Relaxed structures from a DFT study of the Si vacancy on Si-terminated MnP-type PdSi(100)

They can include metastable forms and reference structures, such as a clean host or a free molecule. Learned potentials proposed many of the starting structures, and made any amorphous part.

A slab (Pd48Si41), relaxed in r2SCAN with the first 42 atoms held:
89
Lattice="10.3501 -6.1305 0 10.3501 6.1305 0 0 0 24" pbc="T T F"
Pd 7.763 -4.237 6.533
Pd 11.213 -4.237 6.533
Pd 6.038 -1.894 6.5
Pd 9.488 -1.894 6.5
Pd 12.938 -1.894 6.5
Pd 16.388 -1.894 6.5
Pd 4.313 1.894 6.533
Pd 7.763 1.894 6.533
Pd 11.213 1.894 6.533
Pd 14.663 1.894 6.533
Pd 9.488 4.237 6.5
Pd 12.938 4.237 6.5
Si 0.862 -0.443 7.499
Si 4.313 -0.443 7.499
Si 7.763 -0.443 7.499
Si 11.213 -0.443 7.499
Si 14.663 -0.443 7.499
Si 18.113 -0.443 7.499
Si 6.038 -3.508 8.326
Si 9.488 -3.508 8.326
Si 12.938 -3.508 8.326
Si 6.038 2.622 8.326
Si 9.488 2.622 8.326
Si 12.938 2.622 8.326
Pd 11.213 -4.959 9.325
Pd 2.587 -1.171 9.292
Pd 6.038 -1.171 9.292
Pd 9.488 -1.171 9.292
Pd 12.938 -1.171 9.292
Pd 16.388 -1.171 9.292
Pd 4.313 1.171 9.325
Pd 7.763 1.171 9.325
Pd 11.213 1.171 9.325
Pd 14.663 1.171 9.325
Pd 18.113 1.171 9.325
Pd 9.488 4.959 9.292
Si 7.763 -2.622 10.29
Si 11.213 -2.622 10.29
Si 14.663 -2.622 10.29
Si 7.763 3.508 10.29
Si 11.213 3.508 10.29
Si 14.663 3.508 10.29
Si 16.396 0.437 11.149
Si 2.575 0.415 11.171
Si 6.023 0.414 11.164
Si 9.499 0.416 11.164
Si 12.955 0.408 11.178
Si 19.831 0.418 11.172
Pd 12.937 -1.943 12.023
Pd 16.387 -1.899 12.011
Pd 7.754 -4.246 12.098
Pd 11.206 -4.233 12.074
Pd 6.034 -1.897 12.105
Pd 9.492 -1.917 12.055
Pd 4.293 1.891 12.095
Pd 7.773 1.879 12.083
Pd 11.231 1.871 12.083
Pd 14.678 1.872 12.091
Pd 9.478 4.21 12.097
Pd 12.956 4.219 12.081
Si 0.859 -0.415 13.134
Si 11.241 -0.491 13.199
Si 14.675 -0.464 13.19
Si 4.294 -0.408 13.182
Si 7.766 -0.422 13.159
Si 18.098 -0.449 13.179
Si 5.961 2.693 13.854
Si 6.071 -3.53 14.024
Si 9.621 -3.435 14.004
Si 12.926 -3.435 14.006
Si 9.439 2.565 13.988
Si 12.94 2.599 13.965
Pd 12.972 -1.121 14.7
Pd 11.271 -4.891 14.829
Pd 16.394 -1.18 14.817
Pd 9.426 -1.098 14.771
Pd 2.543 -1.186 14.876
Pd 6.036 -1.158 14.873
Pd 4.308 1.297 14.894
Pd 7.617 1.305 14.888
Pd 11.206 1.264 14.862
Pd 14.667 1.288 14.881
Pd 18.234 1.292 14.86
Pd 9.549 4.939 14.876
Si 7.797 -2.582 15.701
Si 11.236 3.47 15.799
Si 14.65 3.55 15.754
Si 7.831 3.628 15.852
Si 5.794 2.638 16.316

A slab (Pd48Si41), relaxed in r2SCAN with the first 42 atoms held:
89
Lattice="10.3501 -6.1305 0 10.3501 6.1305 0 0 0 24" pbc="T T F"
Pd 7.763 -4.237 6.533
Pd 11.213 -4.237 6.533
Pd 6.038 -1.894 6.5
Pd 9.488 -1.894 6.5
Pd 12.938 -1.894 6.5
Pd 16.388 -1.894 6.5
Pd 4.313 1.894 6.533
Pd 7.763 1.894 6.533
Pd 11.213 1.894 6.533
Pd 14.663 1.894 6.533
Pd 9.488 4.237 6.5
Pd 12.938 4.237 6.5
Si 0.862 -0.443 7.499
Si 4.313 -0.443 7.499
Si 7.763 -0.443 7.499
Si 11.213 -0.443 7.499
Si 14.663 -0.443 7.499
Si 18.113 -0.443 7.499
Si 6.038 -3.508 8.326
Si 9.488 -3.508 8.326
Si 12.938 -3.508 8.326
Si 6.038 2.622 8.326
Si 9.488 2.622 8.326
Si 12.938 2.622 8.326
Pd 11.213 -4.959 9.325
Pd 2.587 -1.171 9.292
Pd 6.038 -1.171 9.292
Pd 9.488 -1.171 9.292
Pd 12.938 -1.171 9.292
Pd 16.388 -1.171 9.292
Pd 4.313 1.171 9.325
Pd 7.763 1.171 9.325
Pd 11.213 1.171 9.325
Pd 14.663 1.171 9.325
Pd 18.113 1.171 9.325
Pd 9.488 4.959 9.292
Si 7.763 -2.622 10.29
Si 11.213 -2.622 10.29
Si 14.663 -2.622 10.29
Si 7.763 3.508 10.29
Si 11.213 3.508 10.29
Si 14.663 3.508 10.29
Si 2.589 0.417 11.172
Si 6.017 0.415 11.161
Si 9.487 0.417 11.173
Si 12.938 0.417 11.173
Si 16.408 0.415 11.161
Si 19.837 0.417 11.171
Pd 9.495 -1.925 12.048
Pd 12.93 -1.925 12.048
Pd 7.763 -4.242 12.094
Pd 11.213 -4.225 12.069
Pd 6.042 -1.915 12.089
Pd 16.383 -1.915 12.089
Pd 4.312 1.888 12.094
Pd 7.744 1.876 12.085
Pd 11.213 1.886 12.079
Pd 14.681 1.876 12.085
Pd 9.466 4.205 12.073
Pd 12.959 4.205 12.073
Si 0.863 -0.416 13.101
Si 7.768 -0.426 13.124
Si 14.657 -0.426 13.125
Si 11.212 -0.476 13.195
Si 4.309 -0.439 13.152
Si 18.116 -0.439 13.152
Si 6.09 -3.527 14.005
Si 9.595 -3.429 14.006
Si 12.83 -3.428 14.006
Si 5.984 2.604 14.005
Si 9.502 2.613 13.977
Si 12.923 2.613 13.977
Pd 11.213 -4.914 14.815
Pd 9.386 -1.097 14.766
Pd 13.038 -1.097 14.767
Pd 2.529 -1.181 14.861
Pd 6.075 -1.146 14.855
Pd 16.35 -1.145 14.854
Pd 4.201 1.269 14.859
Pd 7.752 1.312 14.866
Pd 11.212 1.252 14.858
Pd 14.673 1.312 14.867
Pd 18.224 1.268 14.859
Pd 9.546 4.949 14.86
Si 7.793 -2.609 15.728
Si 14.632 -2.608 15.728
Si 4.31 -2.539 15.718
Si 7.765 3.592 15.719
Si 11.212 3.479 15.814

A slab (Pd48Si41), relaxed in r2SCAN with the first 42 atoms held:
89
Lattice="10.3501 -6.1305 0 10.3501 6.1305 0 0 0 24" pbc="T T F"
Pd 7.763 -4.237 6.533
Pd 11.213 -4.237 6.533
Pd 6.038 -1.894 6.5
Pd 9.488 -1.894 6.5
Pd 12.938 -1.894 6.5
Pd 16.388 -1.894 6.5
Pd 4.313 1.894 6.533
Pd 7.763 1.894 6.533
Pd 11.213 1.894 6.533
Pd 14.663 1.894 6.533
Pd 9.488 4.237 6.5
Pd 12.938 4.237 6.5
Si 0.862 -0.443 7.499
Si 4.313 -0.443 7.499
Si 7.763 -0.443 7.499
Si 11.213 -0.443 7.499
Si 14.663 -0.443 7.499
Si 18.113 -0.443 7.499
Si 6.038 -3.508 8.326
Si 9.488 -3.508 8.326
Si 12.938 -3.508 8.326
Si 6.038 2.622 8.326
Si 9.488 2.622 8.326
Si 12.938 2.622 8.326
Pd 11.213 -4.959 9.325
Pd 2.587 -1.171 9.292
Pd 6.038 -1.171 9.292
Pd 9.488 -1.171 9.292
Pd 12.938 -1.171 9.292
Pd 16.388 -1.171 9.292
Pd 4.313 1.171 9.325
Pd 7.763 1.171 9.325
Pd 11.213 1.171 9.325
Pd 14.663 1.171 9.325
Pd 18.113 1.171 9.325
Pd 9.488 4.959 9.292
Si 7.763 -2.622 10.29
Si 11.213 -2.622 10.29
Si 14.663 -2.622 10.29
Si 7.763 3.508 10.29
Si 11.213 3.508 10.29
Si 14.663 3.508 10.29
Si 2.583 0.439 11.161
Si 6.03 0.414 11.164
Si 9.465 0.42 11.159
Si 12.915 0.411 11.169
Si 16.406 0.429 11.162
Si 19.846 0.397 11.18
Pd 7.762 -4.275 12.104
Pd 11.196 -4.22 12.075
Pd 6.052 -1.946 12.073
Pd 9.437 -1.924 12.057
Pd 12.941 -1.911 12.127
Pd 16.434 -1.915 12.072
Pd 4.323 1.907 12.087
Pd 7.765 1.888 12.095
Pd 11.202 1.874 12.102
Pd 14.653 1.895 12.082
Pd 9.483 4.189 12.098
Pd 12.935 4.227 12.05
Si 14.682 -0.41 12.976
Si 4.348 -0.467 13.142
Si 11.135 -0.474 13.105
Si 0.853 -0.401 13.111
Si 7.698 -0.386 13.085
Si 18.164 -0.467 13.189
Si 12.894 2.646 13.921
Si 13.036 -3.671 13.952
Si 6.136 -3.574 14.028
Si 5.867 2.722 14.032
Si 9.671 -3.338 14.091
Si 9.52 2.517 14.064
Pd 11.245 -4.901 14.844
Pd 2.539 -1.209 14.844
Pd 16.29 -1.1 14.811
Pd 9.22 -1.025 14.801
Pd 14.594 1.297 14.836
Pd 11.843 -1.905 14.921
Pd 6.152 -1.194 14.868
Pd 4.37 1.105 14.86
Pd 11.329 1.137 14.883
Pd 18.34 1.253 14.867
Pd 7.603 1.36 14.865
Pd 9.606 4.903 14.88
Si 13.873 -0.917 15.37
Si 4.355 -2.559 15.694
Si 7.717 3.659 15.653
Si 7.799 -2.666 15.809
Si 11.267 3.41 15.827

A slab (Pd48Si41), relaxed in r2SCAN with the first 42 atoms held:
89
Lattice="10.3501 -6.1305 0 10.3501 6.1305 0 0 0 24" pbc="T T F"
Pd 7.763 -4.237 6.533
Pd 11.213 -4.237 6.533
Pd 6.038 -1.894 6.5
Pd 9.488 -1.894 6.5
Pd 12.938 -1.894 6.5
Pd 16.388 -1.894 6.5
Pd 4.313 1.894 6.533
Pd 7.763 1.894 6.533
Pd 11.213 1.894 6.533
Pd 14.663 1.894 6.533
Pd 9.488 4.237 6.5
Pd 12.938 4.237 6.5
Si 0.862 -0.443 7.499
Si 4.313 -0.443 7.499
Si 7.763 -0.443 7.499
Si 11.213 -0.443 7.499
Si 14.663 -0.443 7.499
Si 18.113 -0.443 7.499
Si 6.038 -3.508 8.326
Si 9.488 -3.508 8.326
Si 12.938 -3.508 8.326
Si 6.038 2.622 8.326
Si 9.488 2.622 8.326
Si 12.938 2.622 8.326
Pd 11.213 -4.959 9.325
Pd 2.587 -1.171 9.292
Pd 6.038 -1.171 9.292
Pd 9.488 -1.171 9.292
Pd 12.938 -1.171 9.292
Pd 16.388 -1.171 9.292
Pd 4.313 1.171 9.325
Pd 7.763 1.171 9.325
Pd 11.213 1.171 9.325
Pd 14.663 1.171 9.325
Pd 18.113 1.171 9.325
Pd 9.488 4.959 9.292
Si 7.763 -2.622 10.29
Si 11.213 -2.622 10.29
Si 14.663 -2.622 10.29
Si 7.763 3.508 10.29
Si 11.213 3.508 10.29
Si 14.663 3.508 10.29
Si 9.448 0.417 11.145
Si 12.937 0.438 11.139
Si 16.417 0.425 11.137
Si 2.588 0.439 11.162
Si 6.01 0.414 11.176
Si 19.865 0.425 11.174
Pd 16.444 -1.927 12.048
Pd 12.941 4.221 12.027
Pd 7.738 -4.271 12.093
Pd 11.234 -4.204 12.105
Pd 6.054 -1.948 12.088
Pd 9.447 -1.938 12.083
Pd 4.304 1.934 12.088
Pd 7.76 1.859 12.108
Pd 11.185 1.892 12.082
Pd 14.677 1.868 12.087
Pd 9.466 4.185 12.09
Pd 12.941 -1.861 12.181
Si 11.112 -0.406 13.012
Si 0.85 -0.46 13.099
Si 14.775 -0.468 13.069
Si 4.332 -0.41 13.116
Si 18.201 -0.408 13.141
Si 7.674 -0.448 13.154
Si 12.971 2.681 13.886
Si 12.905 -3.55 14.043
Si 5.904 2.744 14.012
Si 9.789 -3.333 14.146
Si 9.473 2.489 14.072
Si 16.407 2.499 14.064
Pd 16.567 -1.062 14.745
Si 12.92 -0.829 14.731
Pd 2.67 -1.234 14.845
Pd 9.38 -0.989 14.77
Pd 14.502 1.14 14.835
Pd 4.311 1.232 14.818
Pd 11.395 1.192 14.82
Pd 18.369 1.351 14.85
Pd 11.216 -5.091 14.873
Pd 5.934 -1.228 14.882
Pd 7.554 1.264 14.875
Pd 9.5 4.885 14.873
Si 7.778 -2.518 15.689
Pd 11.609 -2.48 15.67
Si 7.752 3.505 15.729
Si 14.652 3.384 15.832
Si 11.262 3.48 15.755

A slab (Pd48Si41), relaxed in r2SCAN with the first 42 atoms held:
89
Lattice="10.3501 -6.1305 0 10.3501 6.1305 0 0 0 24" pbc="T T F"
Pd 7.763 -4.237 6.533
Pd 11.213 -4.237 6.533
Pd 6.038 -1.894 6.5
Pd 9.488 -1.894 6.5
Pd 12.938 -1.894 6.5
Pd 16.388 -1.894 6.5
Pd 4.313 1.894 6.533
Pd 7.763 1.894 6.533
Pd 11.213 1.894 6.533
Pd 14.663 1.894 6.533
Pd 9.488 4.237 6.5
Pd 12.938 4.237 6.5
Si 0.862 -0.443 7.499
Si 4.313 -0.443 7.499
Si 7.763 -0.443 7.499
Si 11.213 -0.443 7.499
Si 14.663 -0.443 7.499
Si 18.113 -0.443 7.499
Si 6.038 -3.508 8.326
Si 9.488 -3.508 8.326
Si 12.938 -3.508 8.326
Si 6.038 2.622 8.326
Si 9.488 2.622 8.326
Si 12.938 2.622 8.326
Pd 11.213 -4.959 9.325
Pd 2.587 -1.171 9.292
Pd 6.038 -1.171 9.292
Pd 9.488 -1.171 9.292
Pd 12.938 -1.171 9.292
Pd 16.388 -1.171 9.292
Pd 4.313 1.171 9.325
Pd 7.763 1.171 9.325
Pd 11.213 1.171 9.325
Pd 14.663 1.171 9.325
Pd 18.113 1.171 9.325
Pd 9.488 4.959 9.292
Si 7.763 -2.622 10.29
Si 11.213 -2.622 10.29
Si 14.663 -2.622 10.29
Si 7.763 3.508 10.29
Si 11.213 3.508 10.29
Si 14.663 3.508 10.29
Si 2.596 0.425 11.172
Si 6.022 0.426 11.163
Si 9.474 0.416 11.169
Si 12.95 0.421 11.159
Si 16.385 0.412 11.163
Si 19.853 0.42 11.171
Pd 9.455 -1.939 12.042
Pd 12.943 -1.932 12.048
Pd 7.736 -4.25 12.086
Pd 11.224 -4.238 12.078
Pd 6.056 -1.917 12.079
Pd 16.378 -1.91 12.098
Pd 4.309 1.914 12.088
Pd 7.756 1.878 12.103
Pd 11.227 1.883 12.079
Pd 14.671 1.861 12.109
Pd 9.525 4.192 12.062
Pd 12.929 4.213 12.074
Si 4.306 -0.414 13.11
Si 11.171 -0.416 13.051
Si 18.184 -0.403 13.054
Si 7.753 -0.463 13.181
Si 14.637 -0.512 13.174
Si 0.863 -0.436 13.181
Si 6.074 -3.554 14.003
Si 9.686 -3.431 14.021
Si 12.976 -3.439 14.037
Si 9.418 2.584 13.987
Si 12.939 2.592 13.974
Si 5.942 2.699 14.055
Pd 11.325 -4.918 14.839
Pd 12.715 -1.174 14.767
Pd 9.533 -1.106 14.754
Pd 4.278 1.205 14.823
Pd 18.278 1.335 14.84
Pd 9.405 4.952 14.842
Pd 2.629 -1.218 14.865
Pd 5.96 -1.203 14.854
Pd 16.678 -1.117 14.876
Pd 7.643 1.238 14.884
Pd 14.673 1.177 14.888
Pd 11.181 1.282 14.85
Si 7.824 -2.508 15.633
Si 11.171 3.549 15.715
Si 14.657 3.439 15.776
Si 7.807 3.433 15.864
Si 14.653 -1.005 15.988

A slab (Pd48Si41), relaxed in r2SCAN with the first 42 atoms held:
89
Lattice="10.3501 -6.1305 0 10.3501 6.1305 0 0 0 24" pbc="T T F"
Pd 7.763 -4.237 6.533
Pd 11.213 -4.237 6.533
Pd 6.038 -1.894 6.5
Pd 9.488 -1.894 6.5
Pd 12.938 -1.894 6.5
Pd 16.388 -1.894 6.5
Pd 4.313 1.894 6.533
Pd 7.763 1.894 6.533
Pd 11.213 1.894 6.533
Pd 14.663 1.894 6.533
Pd 9.488 4.237 6.5
Pd 12.938 4.237 6.5
Si 0.862 -0.443 7.499
Si 4.313 -0.443 7.499
Si 7.763 -0.443 7.499
Si 11.213 -0.443 7.499
Si 14.663 -0.443 7.499
Si 18.113 -0.443 7.499
Si 6.038 -3.508 8.326
Si 9.488 -3.508 8.326
Si 12.938 -3.508 8.326
Si 6.038 2.622 8.326
Si 9.488 2.622 8.326
Si 12.938 2.622 8.326
Pd 11.213 -4.959 9.325
Pd 2.587 -1.171 9.292
Pd 6.038 -1.171 9.292
Pd 9.488 -1.171 9.292
Pd 12.938 -1.171 9.292
Pd 16.388 -1.171 9.292
Pd 4.313 1.171 9.325
Pd 7.763 1.171 9.325
Pd 11.213 1.171 9.325
Pd 14.663 1.171 9.325
Pd 18.113 1.171 9.325
Pd 9.488 4.959 9.292
Si 7.763 -2.622 10.29
Si 11.213 -2.622 10.29
Si 14.663 -2.622 10.29
Si 7.763 3.508 10.29
Si 11.213 3.508 10.29
Si 14.663 3.508 10.29
Si 2.588 0.42 11.177
Si 6.05 0.409 11.164
Si 9.484 0.409 11.166
Si 12.938 0.44 11.178
Si 16.391 0.409 11.166
Si 19.825 0.409 11.164
Pd 12.937 -1.906 11.991
Pd 7.747 -4.263 12.095
Pd 11.18 -4.232 12.073
Pd 6.062 -1.922 12.092
Pd 9.48 -1.918 12.068
Pd 16.395 -1.918 12.068
Pd 4.344 1.898 12.073
Pd 7.778 1.868 12.095
Pd 11.187 1.88 12.091
Pd 14.69 1.88 12.091
Pd 9.462 4.208 12.092
Pd 12.938 4.224 12.083
Si 0.855 -0.404 13.14
Si 4.321 -0.405 13.143
Si 11.252 -0.482 13.204
Si 14.622 -0.482 13.204
Si 7.75 -0.443 13.168
Si 18.125 -0.444 13.169
Si 12.938 -3.464 13.765
Si 6.053 -3.545 14.018
Si 9.627 -3.45 14.028
Si 9.473 2.585 14.017
Si 12.937 2.631 13.976
Si 5.899 2.68 14.029
Pd 12.937 -1.169 14.816
Pd 9.438 -1.1 14.77
Pd 16.435 -1.101 14.77
Pd 11.327 -4.836 14.901
Pd 2.585 -1.186 14.872
Pd 5.97 -1.152 14.859
Pd 4.199 1.293 14.901
Pd 7.645 1.307 14.863
Pd 11.241 1.262 14.865
Pd 14.634 1.263 14.865
Pd 18.231 1.305 14.863
Pd 9.56 4.979 14.859
Si 7.759 -2.539 15.676
Si 7.768 3.594 15.674
Si 11.235 3.499 15.791
Si 14.64 3.503 15.787
Si 12.939 -3.33 16.098
